Relaxed structures: C2/c Ba2ZnO3(010) on F-43m InP(110)

1 cell of Ba2ZnO3(010) on 3 of InP(110), with [100] along [001]; the film is strained by +3.8% and −2.6% in the plane and +0.0% along its normal. The learned potential PET-MAD placed the film on the substrate, for up to three pairs of terminations. DFT then relaxed up to 6 Å on each side of the interface, with the rest of the substrate held and the rest of the film rigid, and the same atoms of each slab alone.

The interface (32 Ba, 33 In, 48 O, 33 P and 16 Zn atoms), relaxed in r2SCAN+rVV10:
162
Lattice="0 5.886 0 -12.4861 0 0 0 0 60.48" pbc="T T F"
P -10.407 4.235 7.623
P -6.245 4.235 7.623
P -2.083 4.235 7.623
In -8.327 5.468 8.284
In -4.165 5.468 8.284
In -0.003 5.468 8.284
In -10.403 2.93 9.843
In -6.24 2.93 9.843
In -2.079 2.93 9.843
P -12.484 1.466 9.943
P -8.322 1.466 9.943
P -4.16 1.466 9.943
P -10.404 4.383 11.977
P -6.242 4.383 11.977
P -2.08 4.383 11.977
In -12.484 5.865 12.037
In -8.322 5.865 12.037
In -4.16 5.865 12.037
P -8.324 1.472 14.083
P -4.162 1.472 14.083
P 0 1.472 14.083
In -10.405 2.943 14.083
In -6.243 2.943 14.083
In -2.081 2.943 14.083
In -8.324 0 16.164
In -4.162 0 16.164
In 0 0 16.164
P -10.405 4.415 16.164
P -6.243 4.415 16.164
P -2.081 4.415 16.164
P -8.324 1.472 18.245
P -4.162 1.472 18.245
P 0 1.472 18.245
In -10.405 2.943 18.245
In -6.243 2.943 18.245
In -2.081 2.943 18.245
In -8.324 0 20.326
In -4.162 0 20.326
In 0 0 20.326
P -10.405 4.415 20.326
P -6.243 4.415 20.326
P -2.081 4.415 20.326
P -8.324 1.472 22.407
P -4.162 1.472 22.407
P 0 1.472 22.407
In -10.405 2.943 22.407
In -6.243 2.943 22.407
In -2.081 2.943 22.407
In -0.014 5.837 24.417
In -8.3 0.02 24.529
P -10.384 4.414 24.47
P -6.25 4.382 24.525
P -2.107 4.385 24.514
In -4.183 5.876 24.468
P -0.002 1.517 26.444
In -10.327 2.912 26.536
P -4.213 1.47 26.569
In -2.123 2.907 26.629
P -8.299 1.411 26.691
In -6.304 2.985 26.693
In -0.053 5.459 27.975
In -4.186 5.473 28.235
P -10.455 4.268 28.634
P -2.068 4.251 28.843
In -8.336 5.751 28.791
P -6.239 4.235 28.917
O -8.52 0.382 30.786
Ba -8.792 2.908 31.225
Ba -11.383 5.73 31.395
O -11.455 2.278 31.792
Ba -1.679 2.923 32.237
Ba -5.915 5.698 32.225
O -6.657 3.024 32.591
O -1.092 5.521 32.585
O -3.828 1.402 32.816
O -10.045 4.416 33.33
Zn -2.722 0.009 33.58
Zn -11.168 2.777 33.609
Zn -4.981 2.75 33.581
O -3.92 4.373 33.685
Zn -9.046 0.02 33.827
O -7.332 5.794 34.572
O -10.036 1.449 34.667
O -0.261 3.02 34.721
Ba -7.803 2.961 34.824
Ba -12.355 5.798 34.83
O -2.334 0.318 35.587
O -5.331 2.506 35.605
Ba -2.649 2.994 35.879
Ba -4.998 5.775 35.887
Ba -8.85 0.072 36.975
Ba -11.294 2.831 36.975
O -8.612 3.351 37.346
O -11.53 5.441 37.348
Ba -1.644 0.052 38.132
Ba -6.009 2.853 38.133
O -6.495 0.071 38.186
O -1.157 2.832 38.189
O -3.827 4.394 38.29
O -10.069 1.452 39.28
O -3.827 1.451 39.33
Zn -8.986 3.068 39.271
Zn -2.742 3.066 39.34
Zn -11.153 5.723 39.271
Zn -4.911 5.724 39.338
O -10.068 4.394 40.323
O -0.25 0.069 40.424
O -7.401 2.837 40.422
Ba -7.887 0.051 40.48
Ba -12.251 2.852 40.48
O -2.366 3.352 41.264
O -5.287 5.441 41.262
Ba -2.606 0.075 41.637
Ba -5.05 2.836 41.637
Ba -8.85 3.015 42.637
Ba -11.294 5.774 42.637
O -8.612 0.408 43.008
O -11.53 2.498 43.011
O -6.495 3.014 43.849
Ba -1.644 2.995 43.795
Ba -6.009 5.796 43.795
O -1.157 5.775 43.851
O -3.827 1.45 43.952
Zn -8.986 0.125 44.933
Zn -11.153 2.78 44.934
O -10.069 4.395 44.943
Zn -2.742 0.123 45.002
Zn -4.911 2.781 45
O -3.827 4.394 44.993
O -10.068 1.451 45.985
Ba -7.887 2.994 46.142
O -0.25 3.012 46.087
Ba -12.251 5.795 46.142
O -7.401 5.779 46.084
O -2.366 0.408 46.926
O -5.287 2.498 46.924
Ba -2.606 3.018 47.299
Ba -5.05 5.779 47.299
Ba -8.893 0.048 48.35
Ba -11.251 2.858 48.354
O -8.557 3.258 48.656
O -11.587 5.53 48.657
Ba -1.619 0.071 49.407
Ba -6.034 2.831 49.405
O -6.56 0.051 49.604
O -1.092 2.851 49.606
O -3.826 4.394 49.594
O -10.059 1.442 50.616
Zn -8.918 3 50.641
Zn -4.923 5.717 50.649
Zn -11.222 5.786 50.64
O -3.827 1.45 50.721
Zn -2.729 3.071 50.651
O -10.076 4.388 51.335
O -0.368 0.173 51.705
O -7.284 2.727 51.702
Ba -7.924 0.01 51.889
Ba -12.219 2.889 51.898
O -2.431 3.422 52.562
O -5.219 5.36 52.559
Ba -2.561 0.018 52.865
Ba -5.094 2.885 52.864

The strained slab of C2/c Ba2ZnO3(010) alone (32 Ba, 48 O and 16 Zn atoms), relaxed in r2SCAN+rVV10:
96
Lattice="0 5.886 0 -12.4861 0 0 0 0 34.56" pbc="T T F"
Ba -8.815 2.959 6.588
Ba -11.332 5.828 6.587
O -8.672 0.462 6.834
O -11.475 2.437 6.835
Ba -1.68 2.964 7.561
Ba -5.981 5.824 7.56
O -6.602 3.139 7.708
O -1.058 5.647 7.709
O -3.832 1.45 8.037
O -10.073 4.394 8.666
Zn -8.969 0.124 8.755
Zn -2.686 0.069 8.78
Zn -11.178 2.778 8.755
Zn -4.974 2.833 8.78
O -3.827 4.392 8.852
O -10.073 1.451 9.789
O -0.319 3.003 9.821
O -7.341 5.785 9.819
Ba -7.859 3.012 10.007
Ba -12.288 5.777 10.007
O -2.314 0.339 10.76
O -5.346 2.565 10.76
Ba -2.662 3 11.084
Ba -5.001 5.791 11.083
Ba -8.853 0.074 12.119
Ba -11.297 2.832 12.118
O -8.615 3.352 12.489
O -11.533 5.442 12.492
O -6.497 0.072 13.33
Ba -1.647 0.053 13.276
O -1.16 2.833 13.333
Ba -6.012 2.854 13.276
O -3.83 4.395 13.433
O -10.072 1.453 14.424
Zn -8.989 3.069 14.415
Zn -11.156 5.724 14.415
O -3.83 1.452 14.474
Zn -2.745 3.067 14.483
Zn -4.914 5.725 14.482
O -10.071 4.395 15.466
Ba -7.89 0.052 15.623
O -0.253 0.07 15.568
O -7.404 2.838 15.565
Ba -12.254 2.853 15.623
O -2.369 3.353 16.407
O -5.29 5.442 16.406
Ba -2.609 0.076 16.781
Ba -5.053 2.837 16.78
Ba -8.853 3.017 17.781
Ba -11.297 5.775 17.781
O -8.615 0.409 18.152
O -11.533 2.499 18.154
Ba -1.647 2.996 18.939
Ba -6.012 5.797 18.939
O -6.497 3.015 18.992
O -1.16 5.776 18.995
O -3.83 1.452 19.096
Zn -8.989 0.126 20.077
Zn -2.745 0.124 20.146
Zn -11.156 2.781 20.077
Zn -4.914 2.782 20.144
O -10.072 4.396 20.086
O -3.83 4.396 20.136
O -10.071 1.452 21.129
O -0.253 3.013 21.23
O -7.404 5.781 21.228
Ba -7.89 2.995 21.286
Ba -12.254 5.796 21.286
O -2.369 0.41 22.07
O -5.29 2.499 22.068
Ba -2.609 3.019 22.443
Ba -5.053 5.78 22.443
Ba -8.896 0.049 23.494
Ba -11.254 2.859 23.497
O -8.56 3.259 23.8
O -11.59 5.531 23.801
Ba -6.037 2.832 24.549
Ba -1.621 0.072 24.55
O -6.563 0.052 24.747
O -3.829 4.395 24.738
O -1.095 2.852 24.75
O -10.062 1.443 25.76
Zn -8.921 3.002 25.785
Zn -2.732 3.072 25.794
Zn -4.926 5.718 25.793
Zn -11.225 5.787 25.784
O -3.831 1.451 25.864
O -10.079 4.389 26.479
O -0.371 0.175 26.848
O -7.287 2.728 26.845
Ba -7.927 0.011 27.033
Ba -12.222 2.89 27.041
O -2.434 3.423 27.706
O -5.222 5.361 27.703
Ba -2.564 0.019 28.009
Ba -5.097 2.887 28.008
